Relaxed structures: P21/m HfTe3(001) on Fm-3m LaSe(100)

5 cells of HfTe3(001) on 6 of LaSe(100), with [120] along [01-3]; the film is strained by −2.1% and −2.2% in the plane and +1.6% along its normal. The learned potential PET-MAD placed the film on the substrate, for up to three pairs of terminations. DFT then relaxed up to 6 Å on each side of the interface, with the rest of the substrate held and the rest of the film rigid, and the same atoms of each slab alone.

The interface (20 Hf, 24 La, 24 Se and 60 Te atoms), relaxed in r2SCAN+rVV10:
128
Lattice="4.3016 8.6033 0 -8.6033 8.6033 0 0 0 43.2" pbc="T T F"
Se -0.001 0.008 6.868
Se -4.303 4.31 6.868
Se -0.001 4.31 6.868
Se -4.303 8.611 6.868
Se -0.001 8.611 6.868
Se -4.303 12.913 6.868
La -2.153 2.159 7.162
La -6.455 6.461 7.162
La -2.153 6.461 7.162
La 2.149 6.461 7.162
La -6.455 10.762 7.162
La -2.153 10.762 7.162
La -0.001 0.003 10.019
La -4.303 4.304 10.019
La -0.001 4.304 10.019
La -4.303 8.606 10.019
La -0.001 8.606 10.019
La -4.303 12.908 10.019
Se -2.152 2.154 10.063
Se -6.454 6.455 10.063
Se -2.152 6.455 10.063
Se 2.15 6.455 10.063
Se -6.454 10.757 10.063
Se -2.152 10.757 10.063
La -2.16 2.175 13.023
La -2.145 6.426 13.01
La 2.158 6.44 13.01
La -6.456 10.754 13.01
La -2.137 10.751 13.019
La -2.151 15.05 13.016
Se 0.008 8.595 13.114
Se 0.012 4.294 13.243
Se -4.295 8.595 13.19
Se 4.293 8.61 13.19
Se -0.013 12.912 13.206
Se -4.294 12.893 13.25
Se -2.068 6.382 15.986
Se 2.217 6.404 16.001
Se -6.471 6.503 15.997
Se -6.467 10.715 15.985
Se -2.139 10.737 16.026
Se 2.028 10.865 16.008
La 0.034 8.554 16.144
La -4.254 8.542 16.324
La -0.075 0.088 16.368
La -4.298 12.848 16.527
La 0.046 4.282 16.769
La -4.39 4.398 16.936
Te -0.784 1.76 19.265
Te -2.148 4.363 19.304
Te -3.546 6.937 19.28
Te -4.744 9.612 19.319
Te -6.056 12.184 19.325
Te -2.622 13.766 19.291
Te 1.17 6.109 19.394
Te -0.047 8.695 19.372
Te -3.854 16.364 19.377
Te -1.235 11.264 19.481
Hf -4.555 4.832 21.125
Hf -1.148 6.549 21.095
Hf 2.35 8.248 21.07
Hf -7.104 9.975 21.08
Hf -3.657 11.702 21.111
Te 0.182 3.944 22.213
Te -5.834 7.394 22.213
Te -2.401 9.109 22.214
Te 1.076 10.833 22.22
Te -4.967 14.272 22.217
Te -0.236 0.506 23.229
Te 0.622 7.392 23.228
Te -5.408 10.84 23.244
Te -2.82 5.662 23.261
Te -1.959 12.561 23.265
Hf -1.528 3.087 24.425
Hf 1.914 4.808 24.425
Hf -4.109 8.249 24.425
Hf -0.667 9.97 24.425
Hf -3.248 15.132 24.425
Te 0.831 2.708 26.144
Te -0.454 5.207 26.104
Te -5.192 6.15 26.144
Te 2.987 6.927 26.104
Te -1.75 7.87 26.144
Te -6.476 8.648 26.104
Te 1.691 9.591 26.144
Te -3.035 10.368 26.104
Te 0.406 12.089 26.104
Te -4.332 13.032 26.144
Te -0.251 0.507 29.536
Te -2.832 5.669 29.536
Te 0.61 7.39 29.536
Te -5.413 10.831 29.536
Te -1.971 12.552 29.536
Te -1.557 3.167 29.586
Te 1.884 4.888 29.586
Te -4.138 8.329 29.586
Te -0.697 10.05 29.586
Te -3.278 15.212 29.586
Hf -0.482 5.29 31.262
Hf 2.96 7.011 31.262
Hf -6.504 8.732 31.262
Hf -3.063 10.452 31.262
Hf 0.379 12.173 31.262
Te 0.815 2.706 32.44
Te -5.207 6.147 32.44
Te -1.766 7.868 32.44
Te 1.675 9.589 32.44
Te -4.347 13.03 32.44
Te -2.201 4.429 33.468
Te 1.24 6.15 33.468
Te -4.782 9.591 33.468
Te -1.341 11.312 33.468
Te -3.922 16.474 33.468
Hf -0.908 1.85 34.652
Hf -3.489 7.012 34.652
Hf -0.047 8.733 34.652
Hf -6.07 12.174 34.652
Hf -2.629 13.895 34.652
Te 0.177 3.978 36.332
Te -4.574 4.886 36.344
Te -1.133 6.607 36.344
Te -5.845 7.42 36.332
Te 2.308 8.328 36.344
Te -2.404 9.14 36.332
Te -7.155 10.048 36.344
Te 1.037 10.861 36.332
Te -3.714 11.769 36.344
Te -4.985 14.302 36.332

The strained slab of P21/m HfTe3(001) alone (20 Hf and 60 Te atoms), relaxed in r2SCAN+rVV10:
80
Lattice="4.3016 8.6033 0 -8.6033 8.6033 0 0 0 30.24" pbc="T T F"
Te -0.865 1.77 6.605
Te -2.194 4.411 6.604
Te 1.248 6.132 6.604
Te -3.446 6.932 6.605
Te -0.005 8.653 6.605
Te -4.775 9.573 6.604
Te -1.334 11.294 6.604
Te -6.027 12.094 6.605
Te -2.586 13.815 6.605
Te -3.914 16.456 6.604
Hf -4.541 4.811 8.298
Hf -1.1 6.532 8.298
Hf 2.342 8.253 8.298
Hf -7.122 9.973 8.298
Hf -3.68 11.694 8.298
Te 0.191 3.95 9.467
Te -5.831 7.391 9.467
Te -2.39 9.112 9.467
Te 1.052 10.833 9.467
Te -4.971 14.274 9.467
Te -0.238 0.511 10.538
Te -2.819 5.673 10.538
Te 0.622 7.394 10.538
Te -5.4 10.835 10.538
Te -1.959 12.556 10.538
Hf -1.529 3.091 11.7
Hf 1.912 4.812 11.7
Hf -4.11 8.253 11.7
Hf -0.669 9.974 11.7
Hf -3.25 15.136 11.7
Te 0.829 2.712 13.418
Te -0.456 5.21 13.379
Te -5.193 6.153 13.418
Te 2.986 6.931 13.379
Te -1.752 7.874 13.418
Te -6.478 8.652 13.379
Te 1.689 9.595 13.418
Te -3.037 10.372 13.379
Te 0.405 12.093 13.379
Te -4.333 13.036 13.418
Te -0.252 0.511 16.811
Te -2.833 5.673 16.811
Te 0.608 7.394 16.811
Te -5.414 10.835 16.811
Te -1.973 12.555 16.811
Te -1.559 3.171 16.861
Te 1.883 4.892 16.861
Te -4.14 8.333 16.861
Te -0.698 10.054 16.861
Te -3.279 15.216 16.861
Hf -0.483 5.294 18.536
Hf 2.958 7.015 18.536
Hf -6.506 8.735 18.536
Hf -3.064 10.456 18.536
Hf 0.377 12.177 18.536
Te 0.813 2.71 19.714
Te -5.209 6.151 19.714
Te -1.768 7.872 19.714
Te 1.674 9.592 19.714
Te -4.349 13.034 19.714
Te -2.203 4.433 20.743
Te 1.239 6.154 20.743
Te -4.784 9.595 20.743
Te -1.342 11.316 20.743
Te -3.924 16.478 20.743
Hf -0.909 1.854 21.927
Hf -3.49 7.016 21.927
Hf -0.049 8.736 21.927
Hf -6.071 12.178 21.927
Hf -2.63 13.898 21.927
Te 0.175 3.982 23.607
Te -4.576 4.89 23.619
Te -1.135 6.611 23.619
Te -5.847 7.423 23.607
Te 2.307 8.331 23.619
Te -2.406 9.144 23.607
Te -7.157 10.052 23.619
Te 1.036 10.865 23.607
Te -3.716 11.773 23.619
Te -4.987 14.306 23.607
